Relaxed structures: amorphous Si70Mg30 oxynitride with 19% N

A learned potential made each cell by melting and quenching, and DFT then relaxed it at 0 K.

A cell of the glass, with its volume free (Mg12N12O50Si28), relaxed in r2SCAN+rVV10:
102
Lattice="10.6742 0 0 0 10.6742 0 0 0 10.6742" pbc="T T T"
N 10.185 8.304 0.042
Si 2.141 5.07 0.121
O 7.201 4.001 0.294
O 0.596 5.44 0.346
Si 9.84 4.62 0.47
Mg 4.684 5.662 0.794
Mg 7.875 0.511 1.025
O 6.162 1.701 0.97
O 3.057 8.479 1.073
N 6.701 9.543 1.333
Mg 4.975 0.187 1.367
Si 6.415 3.193 1.459
O 2.846 5.022 1.548
Si 10.236 8.125 1.73
O 3.28 1.169 1.891
Mg 3.361 3.141 1.907
O 5.164 4.083 2.06
N 9.352 4.345 2.081
O 10.178 9.682 2.123
O 9.05 7.149 2.262
O 0.946 7.523 2.321
N 9.088 1.417 2.404
Si 2.448 8.11 2.575
O 7.193 3.148 2.941
Si 6.307 9.117 2.886
Si 10.16 0.345 3.048
Si 8.861 2.924 3.018
Si 2.467 0.498 3.103
Si 8.962 5.749 3.089
O 5.683 7.581 3.096
O 0.952 1.034 3.174
O 2.382 9.573 3.289
O 5.135 10.164 3.352
N 3.152 6.962 3.565
O 2.73 3.469 3.739
Mg 1.905 5.349 3.789
Mg 5.963 4.489 3.972
O 7.663 5.558 4.019
O 10.3 5.684 4.039
O 7.398 9.146 4.164
Si 4.629 7.182 4.283
O 3.223 0.999 4.49
O 9.765 10.326 4.485
N 9.338 3.129 4.708
O 7.677 0.987 5.044
Si 3.078 2.574 5.011
Si 8.266 10.138 5.053
Mg 4.541 10.352 5.2
Si 10.245 4.57 5.281
N 5.274 6.005 5.413
O 4.621 3.017 5.456
N 1.2 4.648 5.623
O 4.596 8.389 5.565
Si 8.358 2.237 5.832
Mg 7.356 5.609 6.243
O 2.17 2.287 6.314
O 6.983 3.036 6.396
O 9.186 5.05 6.393
O 0.564 0.121 6.506
O 5.485 0.723 6.557
Si 5.232 7.237 6.598
Si 5.497 2.311 6.67
N 8.531 9.688 6.734
O 6.835 7.604 6.861
O 9.177 1.607 7.14
Si 1.767 5.081 7.108
Si 1.786 0.98 7.201
Si 9.798 0.074 7.297
O 3.006 0.012 7.448
N 2.001 6.724 7.357
O 3.22 4.45 7.643
Mg 0.778 8.26 7.719
Si 7.425 8.856 7.786
O 4.578 7.225 8.085
O 4.751 2.486 8.166
O 0.632 4.337 8.196
Mg 9.401 5.103 8.244
O 7.277 5.157 8.34
O 10.1 6.991 8.272
Mg 4.697 0.158 8.4
O 1.06 1.666 8.533
O 6.209 9.586 8.542
O 10.426 9.833 8.548
Si 3.026 7.095 8.59
Si 3.879 3.714 8.937
O 2.44 8.544 9.138
O 8.044 8.156 9.156
Si 0.898 3.094 9.263
Si 9.365 7.287 9.657
O 4.895 4.401 9.928
Si 7.114 5.317 9.949
N 2.406 3.514 10.005
O 2.986 6.224 9.991
O 10.253 3.264 10.248
Si 10.415 9.974 10.23
N 8.856 5.741 10.261
O 4.052 10.355 10.253
O 9.255 0.331 10.404
Mg 6.437 8.49 10.367
Si 2.717 9.485 10.474
O 6.23 6.527 10.622
O 1.31 10.291 10.668

A cell of the glass, with its volume free (Mg12N12O50Si28), relaxed in r2SCAN+rVV10:
102
Lattice="10.8095 0 0 0 10.8095 0 0 0 10.8095" pbc="T T T"
Si 9.556 10.679 0.003
O 7.321 8.232 0.058
Si 3.035 2.2 0.163
O 9.049 6.307 0.172
Si 7.486 6.657 0.233
O 2.089 0.921 0.292
Si 1.985 4.427 0.472
N 0.209 4.432 0.557
Si 3.298 7.475 0.628
O 2.276 8.751 0.726
N 2.369 6.019 0.971
Si 0.762 9.025 1.265
N 2.691 3.229 1.548
N 4.666 7.896 1.451
O 8.833 10.561 1.452
O 0.204 7.527 1.72
O 7.079 6.418 1.935
Mg 1.212 1.062 2.104
Si 10.429 4.04 2.111
Si 1.294 6.44 2.261
O 8.97 4.707 2.442
O 0.548 10.092 2.402
O 10.542 2.497 2.525
Mg 4.928 9.792 2.485
Si 5.773 7.472 2.569
Mg 8.965 1.253 2.811
O 6.639 8.793 2.921
O 0.588 5.109 3.022
Mg 8.586 9.246 2.981
Si 8.259 5.977 3.119
Si 3.206 2.843 3.157
O 7.345 2.104 3.276
O 2.22 7.154 3.315
N 2.731 1.25 3.418
O 4.858 3.029 3.394
O 8.973 7.284 3.706
O 5.186 0.458 3.823
Si 5.941 1.906 3.91
N 4.981 6.807 3.964
N 3.56 9.302 4.082
O 8.971 10.719 4.233
O 2.78 3.928 4.312
Si 3.418 7.663 4.286
Si 3.518 0.129 4.419
O 7.323 5.456 4.363
Mg 0.953 4.246 4.809
O 9.704 3.457 5.178
Si 6.016 6.215 5.161
Mg 4.349 3.716 5.53
O 5.882 2.302 5.558
O 2.898 6.793 5.6
O 1.126 2.418 5.804
Mg 8.813 7.434 5.803
Si 8.904 10.63 5.846
Mg 7.867 4.154 5.923
O 6.779 7.471 5.964
N 3.327 0.598 6.081
O 5.672 4.995 6.115
Si 10.36 2.47 6.274
O 9.237 9.166 6.331
O 7.466 0.401 6.387
O 0.784 5.546 6.484
O 5.312 9.739 6.481
O 9.859 0.992 6.561
Si 2.243 1.693 6.809
O 8.986 5.668 6.767
Si 6.59 1.632 6.928
Si 2.161 6.412 6.96
O 3.251 3.004 7.148
Si 5.913 8.373 7.092
Si 4.283 10.683 7.36
O 7.536 2.862 7.462
Si 10.307 5.087 7.483
O 10.315 3.428 7.638
N 4.652 7.463 7.6
O 2.904 5.355 7.932
O 1.923 7.718 7.869
N 5.377 1.087 8.027
O 1.515 1.22 8.107
O 6.969 8.671 8.296
Si 3.413 8.249 8.448
Si 3.415 3.923 8.505
N 3.398 9.904 8.574
O 4.968 4.151 8.821
O 10.658 5.667 8.951
Mg 5.005 6.106 8.986
Mg 8.956 2.219 9.143
Mg 6.826 3.886 9.396
Mg 1.635 10.719 9.492
O 8.559 10.19 9.604
Si 5.748 1.108 9.724
Si 7.184 9.377 9.726
O 8.758 4.05 9.78
O 7.055 2.006 9.933
N 2.564 3.531 9.911
O 3.632 7.328 9.85
O 6.538 5.768 10.143
O 5.999 10.369 10.233
Si 9.872 5.078 10.268
O 10.095 1.294 10.378
O 4.548 1.708 10.662
O 0.046 9.605 10.684

A cell of the glass, with its volume free (Mg12N12O50Si28), relaxed in r2SCAN+rVV10:
102
Lattice="10.9098 0 0 0 10.9098 0 0 0 10.9098" pbc="T T T"
O 1.123 6.313 0.16
Si 10.297 3.517 0.261
Mg 7.742 5.395 0.301
Si 6.52 2.057 0.404
Mg 0.943 0.767 0.523
O 7.835 1.333 0.998
N 3.722 7.295 0.955
Si 5.454 7.077 1.117
O 5.993 5.555 1.284
O 8.718 6.77 1.346
Si 8.781 8.373 1.264
O 10.386 8.638 1.257
O 5.441 2.675 1.357
O 1.842 9.253 1.37
O 9.605 3.135 1.655
O 10.23 0.597 1.874
O 2.531 0.826 1.875
Si 9.024 1.641 2.046
Mg 10.793 6.73 2.081
Si 2.737 8.025 2.159
Mg 4.937 4.243 2.314
N 6.057 8.107 2.318
Mg 4.371 1.459 2.375
O 5.564 0.013 2.488
O 3.253 4.999 2.485
Si 2.32 10.314 2.612
O 8.447 8.996 2.777
N 1.678 7.066 3.037
Si 5.235 9.468 2.993
N 3.568 9.238 3.078
Mg 10.282 10.018 3.183
O 8.402 1.84 3.521
Si 2.633 5.818 3.672
Si 7.257 8.161 3.711
N 4.275 2.838 3.792
O 1.246 10.362 3.791
O 7.457 6.542 4.021
O 10.056 5.943 4.309
O 1.594 4.741 4.474
O 6.005 9.135 4.454
Mg 2.387 2.867 4.571
O 8.134 4.223 4.755
Si 8.107 2.635 4.895
O 3.724 6.277 4.86
Si 8.532 5.802 5.004
O 9.986 10.468 5.107
Si 5.088 2.981 5.187
O 8.171 8.502 5.156
O 6.577 2.175 5.404
Si 0.376 5.466 5.352
O 0.931 1.857 5.468
Mg 0.996 10.654 5.733
O 5.45 4.465 5.752
O 9.176 2.093 5.994
Si 8.93 9.67 5.987
O 10.688 4.187 6.133
Si 4.617 5.828 6.152
O 0.867 6.659 6.214
O 3.912 2.425 6.253
Si 10.7 2.596 6.358
Mg 6.412 8.8 6.356
N 8.603 6.25 6.687
O 7.643 10.393 6.686
N 5.74 6.904 6.802
Mg 6.978 1.187 7.122
O 9.831 8.865 7.085
O 3.549 5.369 7.356
O 1.732 9.383 7.362
O 2.387 0.724 7.608
Si 7.128 6.429 7.624
Si 3.551 1.83 7.697
Mg 1.464 7.51 7.752
Si 9.371 7.476 7.801
O 0.119 2.362 7.934
O 4.99 0.959 7.976
O 7.528 2.679 8.056
N 7.789 7.789 8.466
Si 2.146 10.328 8.611
N 2.783 3.004 8.673
O 5.161 3.711 8.704
Si 3.717 4.453 8.696
O 7.144 5.293 8.836
Si 6.769 3.717 8.926
O 0.917 4.759 8.901
Si 1.085 3.12 9.014
N 10.577 7.202 8.962
O 6.124 9.706 9.066
Si 5.079 10.898 9.331
O 2.372 7.774 9.493
O 3.586 10.334 9.473
Si 0.023 5.805 9.808
Si 7.032 8.527 9.774
O 1.047 10.463 9.799
O 3.487 5.341 10.019
O 5.726 0.968 10.409
O 7.114 3.39 10.51
O 6.064 7.468 10.519
Mg 0.672 8.639 10.531
N 0.593 2.589 10.569
N 9.723 4.921 10.583
Si 2.763 6.669 10.595
O 8.059 9.105 10.903

A cell of the glass, with its volume free (Mg12N12O52Si29), relaxed in r2SCAN+rVV10:
105
Lattice="11.0207 0 0 0 11.0207 0 0 0 11.0207" pbc="T T T"
Si 6.686 3.698 0.005
O 8.84 0.335 0.128
Si 4.617 2.208 0.103
N 9.731 5.437 0.19
Si 8.285 6.293 0.216
O 2.682 7.209 0.433
Mg 6.606 8.823 0.407
N 0.135 2.949 0.501
Si 9.661 3.821 0.639
O 6.972 5.243 0.569
Si 3.845 8.39 0.604
Mg 0.372 6.414 0.748
N 3.25 9.86 0.864
Si 2.792 5.651 0.982
O 1.453 0.83 1.116
O 5.849 2.912 1.222
N 8.218 7.68 1.166
O 4.186 5.061 1.378
O 3.93 1.518 1.478
Si 2.883 0.219 1.59
O 6.859 10.245 1.602
Si 8.267 10.91 1.598
Si 0.733 2.075 1.882
O 4.819 7.973 1.969
O 10.921 7.813 2.052
O 1.745 5.824 2.236
Mg 5.665 5.995 2.19
Si 9.371 8.253 2.244
O 9.356 3.786 2.295
O 9.376 9.928 2.435
O 8.278 1.231 2.499
O 1.792 3.009 2.698
Mg 4.987 2.293 2.957
O 10.946 1.449 3.151
O 7.507 5.545 3.157
O 2.814 0.346 3.286
Mg 1.449 7.517 3.312
Si 8.463 4.21 3.542
Si 4.477 8.208 3.596
Mg 1.977 4.588 3.779
O 9.02 7.768 3.813
O 6.152 0.883 4.022
Si 7.706 1.471 3.972
O 4.842 6.677 3.992
N 2.952 8.763 4.037
O 7.454 3.07 4.059
Mg 10.279 10.99 4.183
Mg 1.551 1.793 4.323
O 5.608 9.251 4.268
Si 8.247 6.459 4.355
O 4.583 3.225 4.55
Si 2.721 10.339 4.595
O 1.457 6.189 4.762
N 9.15 5.059 4.889
Si 5.586 10.706 5.04
O 8.731 0.942 5.075
N 1.221 10.834 5.272
O 2.145 3.32 5.403
O 7.178 6.992 5.369
N 4.026 0.051 5.618
Mg 5.442 6.332 5.763
Si 3.7 3.45 5.856
Mg 7.52 8.819 5.909
O 0.155 7.949 6.114
Si 0.983 6.553 6.232
O 6.7 10.557 6.173
O 3.981 5.056 6.254
O 9.25 9.695 6.39
Si 9.566 4.866 6.563
O 0.029 5.405 6.835
Si 1.103 0.102 6.945
Mg 8.291 0.372 6.941
O 0.254 1.498 6.975
Si 3.925 0.821 7.202
O 9.596 3.364 7.186
Si 10.394 8.878 7.195
N 4.061 2.57 7.335
O 2.149 6.719 7.346
O 8.532 5.726 7.459
O 4.753 7.069 7.496
Si 3.563 5.999 7.567
O 2.477 0.361 7.742
O 7.281 8.069 7.65
O 0.364 9.975 7.832
O 5.042 0.138 8.141
Si 10.698 2.534 8.067
Si 8.37 7.115 8.296
O 9.81 7.893 8.354
O 3.581 4.937 8.762
Mg 5.706 8.199 8.779
O 7.466 1.029 8.904
O 0.775 3.368 8.913
Si 4.092 3.391 8.944
O 9.876 1.564 9.068
Si 6.09 0.152 9.372
O 7.77 6.772 9.748
O 6.639 9.721 9.655
N 5.518 3.319 9.864
Si 8.6 1.513 10.058
N 3.094 2.686 10.221
Si 1.483 3.369 10.414
O 4.975 7.996 10.543
O 5.368 0.831 10.614
N 8.293 3.025 10.817
O 1.775 4.942 10.888

A cell of the glass, with its volume free (Mg12N12O50Si28), relaxed in r2SCAN+rVV10:
102
Lattice="10.859 0 0 0 10.859 0 0 0 10.859" pbc="T T T"
O 10.641 6.264 0.142
O 0.486 2.115 0.182
O 8.356 7.898 0.151
N 6.328 6.14 0.462
O 1.511 9 0.477
N 3.565 10.691 0.937
Si 8.096 0.727 0.965
O 2.811 2.916 1.036
O 5.238 8.686 1.006
O 9.674 0.359 1.053
O 5.75 3.523 1.063
Mg 4.311 1.746 1.184
Si 7.684 6.886 1.207
O 3.885 5.438 1.424
O 7.241 10.284 1.401
Si 0.056 1.291 1.512
Si 5.471 5.109 1.495
Si 2.218 9.922 1.636
Si 10.469 5.974 1.71
N 8.743 5.649 1.783
O 1.209 0.309 2.131
Si 6.319 9.187 2.103
O 0.657 4.917 2.212
O 7.899 1.727 2.257
Mg 2.473 4.374 2.384
O 10.658 7.419 2.448
O 7.211 7.877 2.465
N 10.499 2.254 2.857
Mg 6.401 2.948 2.852
O 5.133 1.569 2.989
N 6.284 5.221 3.091
N 2.141 8.976 3.084
Si 8.052 5.109 3.22
Si 8.929 2.107 3.516
Si 0.77 8.074 3.519
O 5.721 9.851 3.511
O 8.119 3.555 3.714
O 2.13 3.364 4.016
Si 4.924 0.393 4.054
Si 0.647 2.778 4.174
O 8.83 5.964 4.328
Mg 1.418 10.607 4.264
O 5.108 7.462 4.423
O 10.626 9.124 4.395
O 3.391 0.23 4.452
Si 5.484 5.886 4.538
O 1.458 7.007 4.576
Mg 3.287 8.078 4.668
O 8.774 1.212 4.795
O 4.229 4.985 4.801
O 10.486 3.807 4.931
O 0.849 1.45 5.156
Mg 6.408 8.715 5.24
O 5.719 0.616 5.475
Mg 2.791 4.228 5.742
O 6.66 5.916 5.737
Si 8.211 6.436 5.729
N 8.312 8.114 5.822
Si 9.855 8.762 5.859
Mg 2.661 1.085 6.128
Mg 9.961 1.298 6.304
Si 1.432 6.787 6.282
O 1.866 10.161 6.307
Si 10.614 4.264 6.522
N 1.159 5.181 6.612
O 2.945 7.379 6.579
N 0.25 7.942 6.736
O 9.109 5.43 6.783
O 5.317 9.272 6.832
O 10.148 10.173 6.792
Si 5.458 0.026 6.988
O 3.204 2.811 6.954
O 10.236 2.931 7.299
Si 0.8 9.474 7.27
O 4.101 0.663 7.658
O 6.741 0.577 7.82
Mg 4.335 7.781 7.977
Si 3.798 2.201 8.333
Si 8.888 5.649 8.492
O 9.028 7.287 8.598
O 1.17 9.538 8.83
O 10.352 5.066 8.866
O 5.014 2.79 9.143
N 7.458 5.035 9.083
O 4.723 6.007 9.065
O 6.545 7.696 9.089
O 8.136 9.818 9.245
Si 7.022 0.167 9.374
O 2.524 2.013 9.365
N 1.828 6.883 9.472
Si 8.052 8.241 9.46
Si 6.25 6.125 9.582
O 3.592 8.79 9.712
Si 0.669 5.719 9.786
Si 1.915 8.498 9.852
O 5.587 10.407 9.877
Mg 6.705 3.212 9.955
O 1.678 4.42 10.144
Mg 3.306 5.718 10.339
N 7.529 1.386 10.399
Si 1.864 2.833 10.597
Si 4.479 9.697 10.808

A cell of the glass, with its volume free (Mg12N12O50Si28), relaxed in r2SCAN+rVV10:
102
Lattice="10.6664 0 0 0 10.6664 0 0 0 10.6664" pbc="T T T"
O 3.091 5.363 0.119
O 4.298 3.074 0.267
O 0.602 1.389 0.357
Mg 10.64 5.883 0.478
O 9.132 7.072 0.457
Si 9.892 0.506 0.668
Mg 5.665 1.597 0.712
Mg 5.318 9.102 0.829
N 9.806 9.533 0.792
O 0.582 4.045 0.894
Si 3.937 4.463 1.122
Si 2.559 7.975 1.111
O 4.094 7.608 1.424
O 2.291 9.536 1.398
O 5.515 5.055 1.474
O 4.497 0.215 1.575
O 7.164 2.845 1.628
O 9.375 1.357 2.003
O 1.377 7.153 1.973
Mg 8.815 8.107 2.16
N 6.677 8.496 2.295
Si 6.642 4.213 2.352
Si 3.24 10.362 2.421
O 6.813 0.612 2.451
Mg 5.499 6.93 2.504
O 7.854 5.219 2.594
Si 7.997 1.761 2.672
Mg 1.261 3.704 2.682
N 3.244 4.264 2.657
O 2.147 0.694 3.174
Si 6.978 9.812 3.21
O 10.261 4.085 3.398
O 8.614 9.855 3.447
Si 0.705 7.541 3.492
O 3.754 9.187 3.506
O 5.716 3.629 3.617
N 9.852 6.827 3.556
Si 9.217 5.242 3.658
N 0.398 9.192 3.811
Si 4.269 4.409 3.984
O 7.896 2.18 4.203
O 4.96 5.971 4.203
Si 1.302 10.552 4.347
O 2.021 7.316 4.547
Si 9.715 9.847 4.638
O 6.527 10.05 4.825
Mg 5.997 1.895 4.885
Si 3.149 8.572 4.918
O 4.291 1.193 5.006
O 8.426 5.03 5.04
N 10.585 0.604 5.095
O 3.707 3.937 5.392
O 6.848 7.494 5.487
N 2.377 9.966 5.52
Si 5.355 6.713 5.682
O 8.854 9.052 5.816
Mg 8.295 3.304 5.916
Si 7.202 9.043 5.917
N 4.136 7.795 6.031
Si 3.283 0.63 6.086
Mg 8.818 6.589 6.073
Si 0.305 1.659 6.432
N 2.051 1.858 6.404
O 10.183 3.067 6.424
O 6.365 2.749 6.534
Mg 2.177 6.46 6.559
Si 2.811 3.401 6.686
O 5.732 5.563 6.719
O 10.577 6.552 6.827
O 1.754 4.567 6.872
O 6.83 9.279 7.441
O 4.098 10.635 7.361
O 8.264 5.478 7.642
O 1.63 8.16 7.635
Mg 10.585 4.652 7.701
O 10.387 0.931 7.814
O 3.856 3.115 7.942
Si 6.716 5.533 8.049
O 8.11 2.346 8.055
Si 6.483 2.664 8.148
Mg 3.507 8.353 8.131
Si 0.347 7.364 8.196
O 3.406 6.326 8.285
Si 9.405 1.788 8.786
O 6.356 6.96 8.792
O 9.847 8.305 8.824
Si 4.657 0.222 8.88
O 6.33 4.163 8.85
Si 6.473 8.58 8.892
N 5.678 1.564 9.187
N 0.756 6.007 9.25
O 10.231 3.144 9.283
N 5.028 9.306 9.421
Si 3.598 2.495 9.459
Si 2.429 6.21 9.534
O 3.339 0.878 9.634
O 2.096 3.095 9.654
O 7.61 8.938 9.97
O 8.909 0.998 10.094
O 2.39 7.755 10.197
Si 9.179 8.493 10.302
Si 0.724 2.909 10.441
